Relaxed structures from a DFT study of one Ir atom on free-standing monolayer 1H-WSe2 with O in place of one Se of the upper face

They can include metastable forms and reference structures, such as a clean host or a free molecule. Learned potentials proposed many of the starting structures, and made any amorphous part.

A slab (IrOSe53W27, net moment 3 μB), relaxed in r2SCAN+rVV10:
82
Lattice="14.8463 8.5715 0 -14.8463 8.5715 0 0 0 17" pbc="T T F"
Se -14.288 8.466 6.53
Se 10.902 8.332 6.704
Se -1.583 3.109 6.897
Se 1.823 14.174 6.893
Se -1.598 14.272 6.851
Se -9.784 5.661 7.034
Se 0.031 5.83 7.039
Se -3.278 5.921 6.966
Se -11.33 8.538 6.97
Se 7.963 8.467 6.989
Se -3.301 11.441 7.025
Se 0.041 11.438 7.013
Se -5.15 14.129 6.962
Se -4.794 2.807 7.104
Se 1.686 2.827 7.051
Se 6.493 5.647 7.087
Se -6.527 5.682 7.07
Se 3.274 5.694 7.097
Se -8.171 8.538 7.066
Se 4.869 8.534 7.107
Se -4.932 8.612 7.081
Se 1.657 8.589 7.085
Se -1.621 8.653 7.062
Se -9.892 11.408 7.071
Se -6.642 11.378 7.068
Se 3.354 11.391 7.06
Se 6.641 11.388 7.076
Ir 13.182 8.39 7.305
W 0.24 15.323 8.412
W 11.386 6.577 8.484
W 12.042 10.116 8.501
W -11.471 6.631 8.639
W -13.054 9.362 8.601
W -1.613 12.441 8.627
W 3.304 3.769 8.743
W 0.044 3.917 8.668
W -3.171 4.148 8.674
W -8.179 6.637 8.73
W 8.147 6.605 8.716
W -4.903 6.705 8.74
W -1.641 6.755 8.726
W 9.579 9.315 8.679
W -9.82 9.498 8.726
W -3.273 9.58 8.729
W 0.022 9.582 8.73
W -4.984 12.346 8.703
W 8.307 12.345 8.728
W 1.693 12.398 8.678
W 4.994 12.353 8.727
W 4.894 6.631 8.779
W 1.645 6.692 8.76
W -6.582 9.515 8.755
W 3.275 9.529 8.767
W 6.518 9.487 8.765
W -8.273 12.329 8.757
O -14.461 8.467 9.485
Se -1.563 14.503 10.109
Se 11.403 8.434 10.235
Se 1.595 2.705 10.3
Se -4.801 2.8 10.266
Se -1.602 2.85 10.262
Se -11.492 8.506 10.349
Se -3.242 11.522 10.35
Se 0 11.533 10.345
Se -4.959 14.256 10.325
Se 1.651 14.358 10.285
Se -9.866 5.7 10.366
Se -6.537 5.674 10.396
Se -0.006 5.744 10.405
Se 3.254 5.662 10.436
Se 6.553 5.655 10.425
Se -8.208 8.529 10.418
Se 4.882 8.55 10.447
Se -4.91 8.614 10.411
Se 1.625 8.604 10.43
Se -1.623 8.655 10.402
Se -9.913 11.378 10.422
Se -6.591 11.414 10.418
Se 6.642 11.421 10.406
Se 3.304 11.467 10.396
Se -3.259 5.85 10.468
Se 8.094 8.472 10.47

A slab (IrOSe53W27, net moment 3 μB), relaxed in r2SCAN+rVV10:
82
Lattice="14.8463 8.5715 0 -14.8463 8.5715 0 0 0 17" pbc="T T F"
Se 11.337 8.461 6.557
Se 8.152 8.533 6.738
Se 6.57 11.403 6.748
Se 4.905 2.841 6.841
Se -4.972 2.873 6.762
Se -6.596 5.717 6.764
Se -3.298 5.727 6.832
Se 6.546 5.677 6.792
Se -11.506 8.55 6.762
Se 1.617 8.537 6.831
Se 4.891 8.524 6.783
Se -8.242 8.568 6.79
Se -4.939 8.582 6.79
Se -1.652 8.557 6.83
Se 14.817 8.584 6.84
Se -6.618 11.416 6.787
Se -3.29 11.435 6.8
Se -0.019 11.422 6.81
Se 3.278 11.398 6.771
Se -4.983 14.237 6.773
Se -1.602 14.308 6.806
Se 1.656 14.27 6.789
Se 4.96 14.261 6.764
Se -1.658 2.944 6.869
Se -0.006 5.673 6.897
Se 3.249 5.656 6.859
Se 1.585 2.784 7.027
W 12.844 9.475 8.265
W -8.241 6.646 8.437
W 8.208 6.643 8.427
W 11.509 6.686 8.406
W 6.547 9.5 8.424
W 9.811 9.492 8.382
W 4.939 12.35 8.425
W 8.213 12.369 8.418
W -3.36 3.825 8.491
W -11.504 6.649 8.451
W 4.918 6.641 8.479
W -4.972 6.682 8.456
W -1.651 6.679 8.527
W 1.633 6.66 8.535
W -9.886 9.481 8.483
W -6.592 9.521 8.455
W -3.303 9.537 8.474
W -0.015 9.529 8.49
W 3.281 9.511 8.461
W -8.257 12.356 8.473
W -4.963 12.359 8.453
W -1.656 12.411 8.472
W 1.66 12.361 8.455
W 0.09 15.247 8.479
W 3.305 3.782 8.556
W -13.024 9.312 8.586
W -0.044 3.9 8.7
Ir -0.427 1.316 9.836
O 0.575 16.776 9.775
Se -6.615 5.689 10.106
Se 6.593 5.699 10.126
Se 9.881 5.71 10.087
Se -3.364 5.755 10.15
Se -8.211 8.537 10.121
Se 11.412 8.549 10.078
Se -4.957 8.58 10.13
Se 4.93 8.562 10.123
Se 8.194 8.552 10.082
Se -6.598 11.416 10.131
Se 3.307 11.415 10.117
Se 6.578 11.404 10.09
Se 9.816 11.387 10.085
Se -3.303 11.454 10.135
Se -0.007 11.453 10.134
Se 1.704 14.24 10.131
Se 4.977 14.235 10.102
Se -1.632 14.376 10.102
Se 3.305 5.711 10.193
Se -11.399 8.458 10.234
Se -1.671 8.606 10.165
Se 1.647 8.602 10.159
Se -9.86 11.389 10.168
Se 1.725 2.808 10.297
Se 0 5.833 10.272
Se -1.792 3.193 10.443

A slab (IrOSe53W27, net moment 3 μB), relaxed in r2SCAN+rVV10:
82
Lattice="14.8463 8.5715 0 -14.8463 8.5715 0 0 0 17" pbc="T T F"
Se -14.321 8.269 6.431
Se -1.621 3.215 6.914
Se 11.266 8.377 6.915
Se 1.668 2.86 7.003
Se -11.352 8.534 6.967
Se 1.784 14.14 6.968
Se -1.637 14.277 7.007
Ir -1.417 0.832 7.097
Se -9.778 5.65 7.053
Se -6.519 5.682 7.142
Se 3.286 5.711 7.108
Se 6.542 5.668 7.126
Se -3.303 5.914 7.067
Se 0.022 5.854 7.083
Se -8.171 8.542 7.092
Se 4.917 8.54 7.143
Se 8.08 8.482 7.066
Se -4.934 8.623 7.144
Se 1.664 8.601 7.119
Se -1.634 8.652 7.127
Se -9.879 11.414 7.07
Se -6.613 11.409 7.119
Se -3.298 11.45 7.109
Se 0.026 11.427 7.071
Se 3.368 11.383 7.092
Se 6.671 11.384 7.142
Se -5.053 14.204 7.083
Se -4.8 2.776 7.254
W -13.188 9.36 8.49
W 0.153 15.317 8.495
W -11.468 6.625 8.641
W 3.288 3.756 8.719
W 0.036 3.915 8.691
W -9.845 9.503 8.722
W -1.604 12.424 8.721
W 1.699 12.352 8.723
W -3.368 15.161 8.693
W -2.838 1.645 8.788
W -6.546 3.785 8.818
W -3.212 4.167 8.824
W -8.197 6.645 8.767
W 4.912 6.627 8.802
W 8.172 6.622 8.796
W -4.922 6.732 8.82
W 1.656 6.7 8.782
W -1.645 6.763 8.796
W 9.639 9.276 8.823
W -6.597 9.532 8.798
W 3.299 9.525 8.798
W 6.561 9.475 8.82
W -3.279 9.584 8.802
W 0.026 9.575 8.783
W -8.276 12.34 8.783
W -4.97 12.367 8.783
W 4.998 12.355 8.767
O -14.594 8.428 9.451
Se 1.573 2.668 10.259
Se -11.596 8.542 10.276
Se 1.658 14.347 10.279
Se -1.519 14.452 10.261
Se -4.857 2.809 10.415
Se -1.582 2.989 10.446
Se 3.258 5.635 10.436
Se -9.89 5.715 10.396
Se 0.019 5.75 10.433
Se -8.255 8.548 10.439
Se 11.475 8.456 10.446
Se -9.944 11.376 10.418
Se -3.247 11.511 10.437
Se 0.027 11.502 10.42
Se 3.321 11.453 10.439
Se -4.967 14.258 10.434
Se 6.544 5.648 10.466
Se -6.572 5.705 10.465
Se 4.897 8.535 10.477
Se -4.94 8.644 10.478
Se 1.649 8.595 10.464
Se -1.615 8.659 10.466
Se -6.616 11.425 10.463
Se 6.625 11.418 10.465
Se -3.275 5.914 10.569
Se 8.094 8.459 10.569
